Relaxed surfaces of ScAsNa4 (P4/nmm)

Miller indices refer to the conventional cell with roughly a = 3.8 Å, c = 52.5 Å. A slab's termination, or an adsorbate's site, needn't be the most stable one. Unless it was free, the lattice is the bulk crystal's, which may come from another functional.

A (001) slab (4 As, 16 Na and 4 Sc atoms), relaxed in r2SCAN with the first 20 atoms held:
24
Lattice="3.8348 0 0 0 3.8348 0 0 0 65.1824" pbc="T T F"
Na 0 1.917 12.551
Na 1.917 0 15.112
Na 0 1.917 17.672
Na 1.917 0 20.235
Na 0 1.917 22.794
Na 1.917 0 25.357
Na 0 1.917 27.917
Na 1.917 0 30.478
Na 0 1.917 33.027
Na 1.917 0 35.579
Na 0 1.917 38.188
Na 1.917 0 40.839
As 1.917 0 43.718
Sc 0 1.917 43.992
Sc 1.917 0 46.578
As 0 1.917 46.615
As 1.917 0 49.306
Sc 0 1.917 49.343
Sc 1.917 0 51.929
As 0 1.917 52.203
Na 0 1.917 7.475
Na 1.917 0 9.995
Na 0 1.917 55.069
Na 1.917 0 57.64

A (001) slab (4 As, 16 Na and 4 Sc atoms), relaxed in r2SCAN with the first 20 atoms held:
24
Lattice="3.8348 0 0 0 3.8348 0 0 0 65.2394" pbc="T T F"
Na 1.917 0 12.56
Na 0 1.917 15.121
Na 1.917 0 17.683
Na 0 1.917 20.242
Na 1.917 0 22.805
Na 0 1.917 25.365
Na 1.917 0 27.927
Na 0 1.917 30.475
Na 1.917 0 33.027
Na 0 1.917 35.636
Na 1.917 0 38.287
As 1.917 0 41.166
Sc 0 1.917 41.44
Sc 1.917 0 44.026
As 0 1.917 44.063
As 1.917 0 46.754
Sc 0 1.917 46.791
Sc 1.917 0 49.377
As 0 1.917 49.651
Na 0 1.917 52.53
Na 1.917 0 7.473
Na 0 1.917 9.994
Na 1.917 0 55.194
Na 0 1.917 57.774

A (111) slab (16 As, 64 Na and 16 Sc atoms), relaxed in r2SCAN:
96
Lattice="5.4233 0 0 2.7116 52.9607 0 0 0 25.6013" pbc="T T F"
Na 6.779 27.679 7.537
Na 4.067 30.252 7.698
Na 6.779 32.765 7.868
Na 4.068 35.312 8.014
Na 6.779 37.875 8.16
Na 4.068 40.43 8.292
Na 6.779 42.987 8.43
Na 4.068 45.744 8.422
As 4.068 48.583 8.429
As 6.779 51.43 8.528
As 1.356 1.079 8.646
Sc 6.779 48.87 8.736
As 4.068 3.924 8.805
Sc 4.068 51.347 8.776
Sc 4.067 1.14 8.9
Sc 1.356 3.61 9.084
Na 4.067 6.753 9.061
Na 1.356 9.512 9.328
Na 4.067 12.089 9.438
Na 1.356 14.67 9.569
Na 4.067 17.273 9.721
Na 1.356 19.875 9.892
Na 4.067 22.422 9.964
Na 1.356 24.882 10.044
Na 4.067 27.379 10.077
Na 6.779 29.986 10.296
Na 4.067 32.585 10.498
Na 6.779 35.163 10.645
Na 4.068 37.743 10.775
Na 6.779 40.311 10.933
Na 4.067 42.931 11.001
Na 6.779 45.51 11.142
Sc 4.068 48.655 11.218
As 6.779 48.386 11.298
Sc 6.779 51.244 11.361
As 4.067 51.268 11.41
Sc 1.356 1.008 11.484
As 4.068 0.98 11.531
Sc 4.068 3.599 11.576
As 1.356 3.861 11.68
Na 1.356 6.739 11.784
Na 4.067 9.323 11.881
Na 1.356 11.947 12.068
Na 4.067 14.522 12.174
Na 1.356 17.114 12.323
Na 4.067 19.74 12.494
Na 1.356 22.315 12.659
Na 4.067 24.817 12.787
Na 6.779 27.311 12.815
Na 4.068 29.813 12.942
Na 6.779 32.388 13.107
Na 4.067 35.014 13.278
Na 6.779 37.606 13.428
Na 4.067 40.181 13.533
Na 6.779 42.805 13.72
Na 4.067 45.388 13.818
As 4.067 48.267 13.922
Sc 6.779 48.528 14.025
Sc 4.067 51.119 14.117
As 6.779 51.148 14.07
As 1.356 0.859 14.191
Sc 4.067 0.884 14.24
As 4.067 3.742 14.303
Sc 1.356 3.473 14.383
Na 4.067 6.617 14.46
Na 1.356 9.197 14.601
Na 4.068 11.817 14.668
Na 1.356 14.385 14.826
Na 4.067 16.964 14.956
Na 1.356 19.543 15.104
Na 4.067 22.142 15.305
Na 1.356 24.749 15.524
Na 4.067 27.245 15.557
Na 6.779 29.705 15.637
Na 4.067 32.252 15.709
Na 6.779 34.855 15.881
Na 4.067 37.458 16.033
Na 6.779 40.039 16.163
Na 4.067 42.616 16.273
Na 6.78 45.375 16.54
Sc 4.067 48.517 16.517
Sc 6.779 50.988 16.701
Sc 1.356 0.781 16.826
As 6.779 48.204 16.797
Sc 4.067 3.258 16.865
As 4.067 51.049 16.956
As 4.067 0.697 17.073
As 1.356 3.545 17.172
Na 1.356 6.384 17.179
Na 4.068 9.141 17.171
Na 1.356 11.698 17.309
Na 4.068 14.253 17.442
Na 1.356 16.816 17.587
Na 4.067 19.363 17.733
Na 1.356 21.876 17.903
Na 4.067 24.449 18.064

A (112) slab (16 As, 64 Na and 16 Sc atoms), relaxed in r2SCAN:
96
Lattice="5.4233 0 0 0 53.1686 0 0 0 25.8617" pbc="T T F"
Na 1.356 12.13 7.466
Na 4.067 14.701 7.772
Na 1.356 17.217 8.074
Na 4.067 43.058 8.094
Na 1.356 45.775 8.228
Na 4.067 19.737 8.334
As 1.356 48.6 8.374
Na 1.356 22.297 8.617
As 4.067 51.433 8.61
Sc 4.067 48.865 8.693
As 1.356 0.867 8.853
Na 4.067 24.862 8.872
Sc 1.356 51.34 8.853
Sc 4.067 0.914 9.11
Na 1.356 27.44 9.131
As 4.067 3.698 9.151
Sc 1.356 3.376 9.414
Na 4.067 6.523 9.431
Na 4.067 30.027 9.401
Na 1.356 32.643 9.692
Na 1.356 9.174 9.811
Na 4.067 11.685 9.977
Na 4.067 35.25 10.006
Na 1.356 37.825 10.206
Na 1.356 14.287 10.34
Na 4.067 40.243 10.514
Na 1.356 42.781 10.63
Na 4.067 16.906 10.682
Na 4.067 45.378 10.919
Na 1.356 19.459 10.97
Na 4.067 22.029 11.225
As 4.067 48.251 11.228
Sc 1.356 48.53 11.164
Sc 4.067 51.109 11.43
Na 1.356 24.596 11.485
As 1.356 51.132 11.481
As 4.067 0.627 11.73
Sc 1.356 0.658 11.685
Na 4.067 27.178 11.742
Sc 4.067 3.243 11.902
As 1.356 3.496 12.018
Na 1.356 29.752 11.997
Na 1.356 6.372 12.235
Na 4.067 32.335 12.274
Na 4.067 8.918 12.458
Na 1.356 34.966 12.58
Na 1.356 11.471 12.687
Na 4.067 37.534 12.911
Na 4.067 13.975 12.95
Na 1.356 40.038 13.175
Na 1.356 16.543 13.282
Na 4.067 42.591 13.404
Na 4.067 19.174 13.588
Na 1.356 45.137 13.627
As 1.356 48.013 13.844
Na 1.356 21.757 13.865
Sc 4.067 48.266 13.96
Na 4.067 24.331 14.119
As 4.067 50.882 14.131
Sc 1.356 50.851 14.177
As 1.356 0.378 14.381
Sc 4.067 0.4 14.431
Na 1.356 26.913 14.376
As 4.067 3.258 14.634
Na 4.067 29.48 14.637
Sc 1.356 2.979 14.698
Na 4.067 6.131 14.943
Na 1.356 32.05 14.891
Na 1.356 8.728 15.232
Na 4.067 34.604 15.18
Na 4.067 11.266 15.348
Na 1.356 37.222 15.522
Na 1.356 13.685 15.656
Na 4.067 16.259 15.855
Na 4.067 39.824 15.885
Na 1.356 42.335 16.05
Na 1.356 18.866 16.169
Na 4.067 44.986 16.43
Sc 1.356 48.133 16.448
Na 4.067 21.482 16.46
Na 1.356 24.069 16.731
As 4.067 47.811 16.711
Sc 4.067 50.595 16.752
Sc 1.356 0.169 17.008
Na 4.067 26.647 16.989
As 1.356 50.643 17.009
Sc 4.067 2.644 17.168
Na 1.356 29.212 17.244
As 4.067 0.076 17.252
As 1.356 2.91 17.487
Na 4.067 31.772 17.528
Na 1.356 5.734 17.634
Na 4.067 8.451 17.768
Na 1.356 34.292 17.788
Na 4.067 36.808 18.09
Na 1.356 39.379 18.395
